Relaxed structures: Pm-3n V3Si(100) on Fm-3m MgO(100)

2 cells of V3Si(100) on 5 of MgO(100), with [01-1] along [01-3]; the film is strained by +0.1% and +0.1% in the plane and +0.0% along its normal. The learned potential PET-MAD placed the film on the substrate, for up to three pairs of terminations. DFT then relaxed up to 6 Å on each side of the interface, with the rest of the substrate held and the rest of the film rigid, and the same atoms of each slab alone.

The interface (45 Mg, 45 O, 10 Si and 30 V atoms), relaxed in r2SCAN+rVV10:
130
Lattice="2.9591 5.9181 0 -5.9181 2.9591 0 0 0 43.2" pbc="T T F"
O -1.482 1.479 7.036
O -4.441 4.438 7.036
O -1.482 4.438 7.036
O 1.477 4.438 7.036
O -1.482 7.397 7.036
Mg -2.962 2.959 7.052
Mg -0.003 2.959 7.052
Mg -2.962 5.918 7.052
Mg -0.003 5.918 7.052
Mg 2.956 5.918 7.052
Mg -1.482 1.479 9.14
Mg -4.441 4.439 9.14
Mg -1.482 4.439 9.14
Mg 1.477 4.439 9.14
Mg -1.482 7.397 9.14
O -2.962 2.958 9.159
O -0.003 2.959 9.159
O -2.962 5.918 9.159
O -0.003 5.918 9.159
O 2.956 5.918 9.159
Mg -2.961 2.959 11.235
Mg -0.002 2.959 11.235
Mg -2.961 5.918 11.235
Mg -0.002 5.918 11.235
Mg 2.957 5.918 11.235
O -1.481 1.479 11.252
O -4.44 4.438 11.252
O -1.481 4.438 11.252
O 1.478 4.438 11.252
O -1.481 7.397 11.252
O 0 0 13.335
Mg -1.48 1.48 13.335
O -2.959 2.959 13.335
O 0 2.959 13.335
Mg -4.439 4.439 13.335
Mg -1.48 4.439 13.335
Mg 1.48 4.439 13.335
O -2.959 5.918 13.335
O 0 5.918 13.335
Mg -1.48 7.398 13.335
Mg 0 0 15.427
O -1.48 1.48 15.427
Mg -2.959 2.959 15.427
Mg 0 2.959 15.427
O -4.439 4.439 15.427
O -1.48 4.439 15.427
O 1.48 4.439 15.427
Mg -2.959 5.918 15.427
Mg 0 5.918 15.427
O -1.48 7.398 15.427
O 0 0 17.52
Mg -1.48 1.48 17.52
O -2.959 2.959 17.52
O 0 2.959 17.52
Mg -4.439 4.439 17.52
Mg -1.48 4.439 17.52
Mg 1.48 4.439 17.52
O -2.959 5.918 17.52
O 0 5.918 17.52
Mg -1.48 7.398 17.52
Mg 0 0.004 19.621
O -1.479 1.481 19.621
Mg -2.959 2.959 19.618
Mg 0 2.955 19.621
O -4.439 4.437 19.621
O -1.477 4.434 19.617
O 1.48 4.439 19.622
Mg -2.961 5.918 19.616
Mg 0.002 5.919 19.616
O -1.481 7.402 19.617
O 0.012 0.027 21.747
Mg -1.471 1.47 21.725
O -0.011 2.932 21.748
O -2.959 2.959 21.739
Mg -4.446 4.448 21.725
Mg -1.486 4.426 21.702
Mg 1.48 4.439 21.716
O -2.968 5.911 21.697
O 0.009 5.925 21.697
Mg -1.472 7.41 21.702
O -1.515 4.44 23.745
O 1.48 4.439 23.735
O -1.444 7.397 23.745
Mg -0.065 5.85 23.778
Mg -2.893 5.986 23.777
Mg -2.958 2.959 23.872
Mg -0.031 3.065 23.924
Mg -2.927 8.772 23.924
O -1.502 1.428 23.966
O -4.415 4.49 23.966
V -1.615 1.14 25.928
V -4.3 4.778 25.927
Si -2.955 2.96 27.102
Si 1.483 4.439 27.058
V -1.152 4.9 27.115
V -1.798 6.938 27.115
V -0.355 2.638 27.247
V -5.556 3.281 27.247
V -3.636 5.18 28.202
V 0.685 6.658 28.202
V -4.064 2.582 29.428
V -1.847 3.338 29.428
V 0.386 4.09 29.428
V -3.337 7.748 29.428
Si 0.004 1.48 29.481
Si -1.476 5.919 29.464
V -3.69 5.183 30.579
V 0.739 6.654 30.579
V -0.365 2.59 31.769
Si -2.954 2.96 31.768
V -5.544 3.329 31.769
Si 1.484 4.44 31.768
V -1.106 4.809 31.769
V -1.845 7.029 31.769
V -3.696 5.179 32.946
V 0.743 6.659 32.946
Si 0.002 1.48 34.042
Si -1.478 5.919 34.042
V -4.078 2.587 34.067
V -1.835 3.335 34.072
V 0.361 4.066 34.067
V -3.314 7.773 34.072
V -3.694 5.181 35.361
V 0.744 6.661 35.361
V -0.334 2.48 36.314
Si -2.959 2.961 36.339
V -5.587 3.445 36.319
Si 1.48 4.44 36.339
V -1.149 4.924 36.319
V -1.813 6.919 36.314

The strained slab of Pm-3n V3Si(100) alone (10 Si and 30 V atoms), relaxed in r2SCAN+rVV10:
40
Lattice="2.9591 5.9181 0 -5.9181 2.9591 0 0 0 24" pbc="T T F"
V -3.7 5.176 6.831
V 0.756 6.662 6.832
Si -2.951 2.96 7.923
Si 1.487 4.439 7.923
V -0.348 2.547 7.983
V -5.554 3.372 7.984
V -1.113 4.84 7.992
V -1.831 6.997 7.99
V -3.688 5.18 8.984
V 0.746 6.658 8.984
V -4.066 2.588 10.243
V -1.836 3.332 10.243
V 0.372 4.068 10.243
V -3.316 7.77 10.243
Si 0.008 1.48 10.278
Si -1.472 5.919 10.281
V -3.691 5.179 11.425
V 0.747 6.658 11.425
V -0.361 2.59 12.575
Si -2.95 2.96 12.575
V -5.54 3.329 12.575
Si 1.488 4.44 12.575
V -1.101 4.809 12.575
V -1.841 7.029 12.575
V -3.692 5.179 13.753
V 0.747 6.659 13.753
Si 0.006 1.48 14.849
Si -1.474 5.919 14.849
V -4.074 2.587 14.874
V -1.831 3.334 14.879
V 0.365 4.066 14.874
V -3.31 7.773 14.879
V -3.69 5.181 16.168
V 0.748 6.661 16.168
V -0.33 2.48 17.121
Si -2.955 2.961 17.145
V -5.583 3.445 17.126
Si 1.484 4.441 17.145
V -1.145 4.924 17.126
V -1.809 6.919 17.121

The interface (45 Mg, 45 O, 10 Si and 30 V atoms), relaxed in r2SCAN+rVV10:
130
Lattice="2.9591 5.9181 0 -5.9181 2.9591 0 0 0 43.2" pbc="T T F"
O -1.482 1.479 6.805
Mg -2.962 2.959 6.821
Mg -0.003 2.959 6.821
O -4.441 4.438 6.805
O -1.482 4.438 6.805
O 1.477 4.438 6.805
Mg -2.962 5.918 6.821
Mg -0.003 5.918 6.821
Mg 2.956 5.918 6.821
O -1.482 7.397 6.805
Mg -1.482 1.479 8.909
O -2.962 2.958 8.928
O -0.003 2.959 8.928
Mg -4.441 4.439 8.909
Mg -1.482 4.439 8.909
Mg 1.477 4.439 8.909
O -2.962 5.918 8.928
O -0.003 5.918 8.928
O 2.956 5.918 8.928
Mg -1.482 7.397 8.909
O -1.481 1.479 11.021
Mg -2.961 2.959 11.004
Mg -0.002 2.959 11.004
O -4.44 4.438 11.021
O -1.481 4.438 11.021
O 1.478 4.438 11.021
Mg -2.961 5.918 11.004
Mg -0.002 5.918 11.004
Mg 2.957 5.918 11.004
O -1.481 7.397 11.021
O 0 0 13.104
Mg -1.48 1.48 13.104
O -2.959 2.959 13.104
O 0 2.959 13.104
Mg -4.439 4.439 13.104
Mg -1.48 4.439 13.104
Mg 1.48 4.439 13.104
O -2.959 5.918 13.104
O 0 5.918 13.104
Mg -1.48 7.398 13.104
Mg 0 0 15.196
O -1.48 1.48 15.196
Mg -2.959 2.959 15.196
Mg 0 2.959 15.196
O -4.439 4.439 15.196
O -1.48 4.439 15.196
O 1.48 4.439 15.196
Mg -2.959 5.918 15.196
Mg 0 5.918 15.196
O -1.48 7.398 15.196
O 0 0 17.289
Mg -1.48 1.48 17.289
O -2.959 2.959 17.289
O 0 2.959 17.289
Mg -4.439 4.439 17.289
Mg -1.48 4.439 17.289
Mg 1.48 4.439 17.289
O -2.959 5.918 17.289
O 0 5.918 17.289
Mg -1.48 7.398 17.289
O -1.48 1.481 19.383
Mg -5.916 2.959 19.384
Mg -2.958 2.956 19.39
Mg 0.006 2.958 19.391
O -4.43 4.434 19.391
O -1.478 4.438 19.396
O 1.475 4.442 19.39
Mg -2.962 5.917 19.391
Mg 0.003 5.921 19.39
O -1.475 7.396 19.383
Mg -1.462 1.466 21.469
O -2.966 2.909 21.535
O -0.015 2.945 21.479
O -5.914 2.958 21.475
Mg -4.465 4.415 21.502
Mg -1.476 4.438 21.477
Mg 1.513 4.46 21.498
O -2.937 5.93 21.479
O 0.015 5.966 21.532
Mg -1.489 7.409 21.467
O -4.493 4.426 23.521
O -1.474 4.438 23.463
O 1.544 4.451 23.512
Mg 0.023 3.027 23.572
Mg -2.974 5.85 23.575
Mg -2.954 3.053 23.665
Mg 0.011 5.818 23.658
O -1.492 1.581 24.004
Mg -5.911 2.955 24.015
O -1.444 7.29 24.009
V -1.775 1.756 26.043
V -1.128 7.101 26.039
Si -3.626 3.65 26.381
Si 0.749 5.199 26.372
V 0.585 2.587 26.458
V -3.454 6.258 26.476
V -5.879 2.947 27.244
V -1.436 4.423 27.224
Si -0.711 2.207 28.563
V -3.275 2.568 28.601
V 1.138 4.088 28.612
V -4.019 4.767 28.613
V 0.4 6.281 28.594
Si -2.164 6.645 28.572
V -5.877 2.949 29.707
V -1.437 4.425 29.703
V -1.815 1.83 30.867
V 0.421 2.583 30.893
Si -3.654 3.684 30.91
Si 0.781 5.168 30.91
V -3.297 6.269 30.895
V -1.058 7.021 30.87
V -5.876 2.948 32.052
V -1.437 4.427 32.052
Si -0.698 2.207 33.187
V -3.285 2.565 33.217
V 1.154 4.045 33.217
V -4.029 4.806 33.217
V 0.409 6.285 33.217
Si -2.178 6.646 33.187
V -5.878 2.948 34.49
V -1.439 4.428 34.49
V -1.761 1.852 35.482
V 0.363 2.56 35.486
Si -3.658 3.687 35.534
Si 0.78 5.167 35.534
V -3.241 6.291 35.482
V -1.117 6.999 35.486
V -5.878 2.95 36.622
V -1.439 4.43 36.622

The strained slab of Pm-3n V3Si(100) alone (10 Si and 30 V atoms), relaxed in r2SCAN+rVV10:
40
Lattice="2.9591 5.9181 0 -5.9181 2.9591 0 0 0 24" pbc="T T F"
Si -3.238 3.277 6.766
Si 1.201 4.757 6.766
V -1.49 1.393 6.921
V 0.933 2.202 6.92
V -2.97 5.832 6.92
V -0.546 6.641 6.921
V -1.019 4.019 7.776
V -2.497 8.453 7.776
Si -0.278 1.797 9.13
V -2.873 2.178 9.099
V 1.569 3.656 9.1
V -3.603 4.378 9.101
V 0.834 5.855 9.099
Si -1.758 6.236 9.128
V -1.019 4.018 10.25
V -2.498 8.455 10.25
V -1.399 1.424 11.414
V 0.841 2.171 11.416
Si -3.238 3.277 11.417
Si 1.201 4.757 11.417
V -2.876 5.864 11.415
V -0.64 6.609 11.415
V -1.018 4.018 12.577
V -2.498 8.457 12.577
Si -0.28 1.798 13.712
V -2.866 2.156 13.742
V 1.573 3.635 13.742
V -3.611 4.396 13.742
V 0.828 5.876 13.742
Si -1.759 6.237 13.712
V -1.02 4.018 15.016
V -2.5 8.457 15.016
V -1.343 1.443 16.008
V 0.781 2.151 16.011
V -2.822 5.882 16.008
V -0.698 6.59 16.011
Si -3.239 3.278 16.059
Si 1.199 4.757 16.059
V -1.021 4.02 17.147
V -2.5 8.459 17.147
